Relaxed crystal structures

SrZr2VN5 (P63/mmc), relaxed in r2SCAN:
{"group": "P6_3/mmc", "cell": {"a": 3.309, "c": 24.186}, "sites": [["Sr", "2a", 0, 0, 0], ["Zr", "4f", "1/3", "2/3", 0.6239], ["V", "2b", 0, 0, 0.25], ["N", "2c", "1/3", "2/3", 0.25], ["N", "4e", 0, 0, 0.1691], ["N", "4f", "1/3", "2/3", 0.0734]]}

SrZr2VN5 (Pnma), relaxed in r2SCAN:
{"group": "Pnma", "cell": {"a": 11.868, "b": 5.468, "c": 6.835}, "sites": [["Sr", "4c", 0.8962, 0.25, 0.912], ["Zr", "4c", 0.2997, 0.25, 0.1333], ["Zr", "4c", 0.074, 0.25, 0.4057], ["V", "4c", 0.6528, 0.25, 0.675], ["N", "8d", 0.4345, 0.9904, 0.1691], ["N", "8d", 0.2287, 0.5071, 0.3543], ["N", "4c", 0.1008, 0.25, 0.0586]]}

SrZr2VN5 (I4/mcm), relaxed in r2SCAN:
{"group": "I4/mcm", "cell": {"a": 6.351, "c": 10.855}, "sites": [["Sr", "4a", 0, 0, 0.25], ["Zr", "8h", 0.1799, 0.6799, 0], ["V", "4b", 0, 0.5, 0.25], ["N", "4c", 0, 0, 0], ["N", "16l", 0.1455, 0.6455, 0.3636]]}

SrZr2VN5 (Imm2), relaxed in r2SCAN:
{"group": "Imm2", "cell": {"a": 5.603, "b": 10.744, "c": 3.662}, "sites": [["Sr", "2b", 0.5, 0, 0.51], ["Zr", "4d", 0, 0.2139, 0.5033], ["V", "2a", 0, 0, 0.0267], ["N", "2a", 0, 0, 0.496], ["N", "8e", 0.2363, 0.1437, -0.0054]]}

SrZr2VN5 (Cmc21), relaxed in r2SCAN:
{"group": "Cmc2_1", "cell": {"a": 3.169, "b": 10.246, "c": 13.851}, "sites": [["Sr", "4a", 0, 0.5211, 0.25], ["Zr", "4a", 0, 0.2616, 0.1092], ["Zr", "4a", 0, 0.2685, 0.3907], ["V", "4a", 0, 0.9935, 0.0012], ["N", "4a", 0, 0.2095, 0.2501], ["N", "4a", 0, 0.3726, 0.5497], ["N", "4a", 0, 0.3779, 0.954], ["N", "4a", 0, 0.0918, 0.619], ["N", "4a", 0, 0.0953, 0.881]]}

SrZr2VN5 (Cmc21), relaxed in r2SCAN:
{"group": "Cmc2_1", "cell": {"a": 6.949, "b": 12.704, "c": 5.579}, "sites": [["Sr", "4a", 0, 0.81, 0], ["Zr", "8b", 0.2185, 0.0612, 0.0046], ["V", "4a", 0, 0.3428, 0.0238], ["N", "4a", 0, 0.379, 0.343], ["N", "4a", 0, 0.1987, 0.9986], ["N", "8b", 0.1971, 0.4039, 0.876], ["N", "4a", 0, -0.0172, 0.2368]]}

SrZr2VN5 (P21/m), relaxed in r2SCAN:
{"group": "P2_1/m", "cell": {"a": 6.319, "b": 5.468, "c": 6.778, "beta": 106.05}, "sites": [["Sr", "2e", 0.7823, 0.25, 0.3489], ["Zr", "2e", 0.1415, 0.25, 0.9454], ["Zr", "2e", 0.5984, 0.25, 0.7915], ["V", "2e", 0.2838, 0.25, 0.4075], ["N", "2b", 0.5, 0, 0], ["N", "2d", 0.5, 0, 0.5], ["N", "4f", 0.1287, 0.0094, 0.1949], ["N", "2e", 0.1842, 0.25, 0.6172]]}

SrZr2VN5 (P21), relaxed in r2SCAN:
{"group": "P2_1", "cell": {"a": 6.643, "b": 5.449, "c": 6.629, "beta": 105.03}, "sites": [["Sr", "2a", 0.7937, 0.25, 0.3776], ["Zr", "2a", 0.1094, 0.2154, 0.9294], ["Zr", "2a", 0.5749, 0.2553, 0.8007], ["V", "2a", 0.2828, 0.2343, 0.395], ["N", "2a", 0.4041, 0.0202, -0.0355], ["N", "2a", 0.5037, 1.0247, 0.4852], ["N", "2a", 0.1224, 0.004, 0.2225], ["N", "2a", 0.1698, 0.4886, 0.1662], ["N", "2a", 0.1854, 0.2592, 0.6142]]}

LaZr2TiN5 (Pnma), relaxed in r2SCAN:
{"group": "Pnma", "cell": {"a": 11.934, "b": 5.538, "c": 6.878}, "sites": [["La", "4c", 0.8985, 0.25, 0.908], ["Zr", "4c", 0.2992, 0.25, 0.1326], ["Zr", "4c", 0.0724, 0.25, 0.404], ["Ti", "4c", 0.6539, 0.25, 0.6818], ["N", "8d", 0.4359, 0.9954, 0.1707], ["N", "8d", 0.2227, 0.5044, 0.352], ["N", "4c", 0.0954, 0.25, 0.0646]]}

LaZr2TiN5 (P21), relaxed in r2SCAN:
{"group": "P2_1", "cell": {"a": 6.717, "b": 5.495, "c": 6.667, "beta": 104.32}, "sites": [["La", "2a", 0.7938, 0.25, 0.3913], ["Zr", "2a", 0.1003, 0.2031, 0.9262], ["Zr", "2a", 0.5744, 0.2459, 0.8074], ["Ti", "2a", 0.2866, 0.2411, 0.3881], ["N", "2a", 0.3904, -0.0245, -0.0629], ["N", "2a", 0.5101, 1.0085, 0.4784], ["N", "2a", 0.1292, -0.0174, 0.2175], ["N", "2a", 0.173, 0.4829, 0.1555], ["N", "2a", 0.1718, 0.2547, 0.6173]]}

SrZr2VN5 (P21/c), relaxed in r2SCAN:
{"group": "P2_1/c", "cell": {"a": 5.687, "b": 10.88, "c": 9.782, "beta": 123.11}, "sites": [["Sr", "4e", 0.1356, 0.1645, 0.072], ["Zr", "4e", 0.2262, 0.5399, 0.1831], ["Zr", "4e", 0.3213, 0.6162, 0.8814], ["V", "4e", 0.5003, 0.6662, 0.5971], ["N", "4e", 0.1316, 0.1284, 0.7819], ["N", "4e", 0.2214, 0.0445, 0.4749], ["N", "4e", 0.3526, 0.5571, 0.6703], ["N", "4e", 0.3535, 0.6755, 0.3829], ["N", "4e", 0.4215, 0.6832, 0.1238]]}

SrZr2NbN5 (P21/c), relaxed in r2SCAN:
{"group": "P2_1/c", "cell": {"a": 5.807, "b": 11.04, "c": 10.064, "beta": 123.08}, "sites": [["Sr", "4e", 0.1482, 0.1621, 0.0843], ["Zr", "4e", 0.2177, 0.5444, 0.1747], ["Zr", "4e", 0.3161, 0.6101, 0.8774], ["Nb", "4e", 0.4957, 0.6613, 0.5899], ["N", "4e", 0.1216, 0.1179, 0.779], ["N", "4e", 0.2196, 0.0455, 0.4765], ["N", "4e", 0.3468, 0.5499, 0.6746], ["N", "4e", 0.3428, 0.6802, 0.3655], ["N", "4e", 0.42, 0.6777, 0.1155]]}

SrZr2NbN5 (Pnma), relaxed in r2SCAN:
{"group": "Pnma", "cell": {"a": 12.083, "b": 5.589, "c": 7.033}, "sites": [["Sr", "4c", 0.8934, 0.25, 0.9044], ["Zr", "4c", 0.2993, 0.25, 0.1394], ["Zr", "4c", 0.0719, 0.25, 0.4023], ["Nb", "4c", 0.6513, 0.25, 0.6755], ["N", "8d", 0.4336, 0.9973, 0.1599], ["N", "8d", 0.2271, 0.4998, 0.3562], ["N", "4c", 0.0969, 0.25, 0.0728]]}

SrZr2VN5 (Pnma), relaxed in r2SCAN+rVV10:
{"group": "Pnma", "cell": {"a": 11.842, "b": 5.458, "c": 6.809}, "sites": [["Sr", "4c", 0.8962, 0.25, 0.9124], ["Zr", "4c", 0.2998, 0.25, 0.1332], ["Zr", "4c", 0.0741, 0.25, 0.4053], ["V", "4c", 0.6524, 0.25, 0.675], ["N", "8d", 0.4348, 0.9904, 0.1702], ["N", "8d", 0.2285, 0.5071, 0.3547], ["N", "4c", 0.1006, 0.25, 0.0595]]}

SrZr2VN5 (P21/c), relaxed in r2SCAN+rVV10:
{"group": "P2_1/c", "cell": {"a": 5.676, "b": 10.832, "c": 9.755, "beta": 123.07}, "sites": [["Sr", "4e", 0.1352, 0.1656, 0.0723], ["Zr", "4e", 0.2255, 0.5403, 0.1832], ["Zr", "4e", 0.3216, 0.616, 0.8806], ["V", "4e", 0.4997, 0.6658, 0.5963], ["N", "4e", 0.1318, 0.1283, 0.7826], ["N", "4e", 0.2218, 0.0456, 0.475], ["N", "4e", 0.3514, 0.5563, 0.6694], ["N", "4e", 0.352, 0.676, 0.3817], ["N", "4e", 0.4215, 0.6832, 0.1236]]}
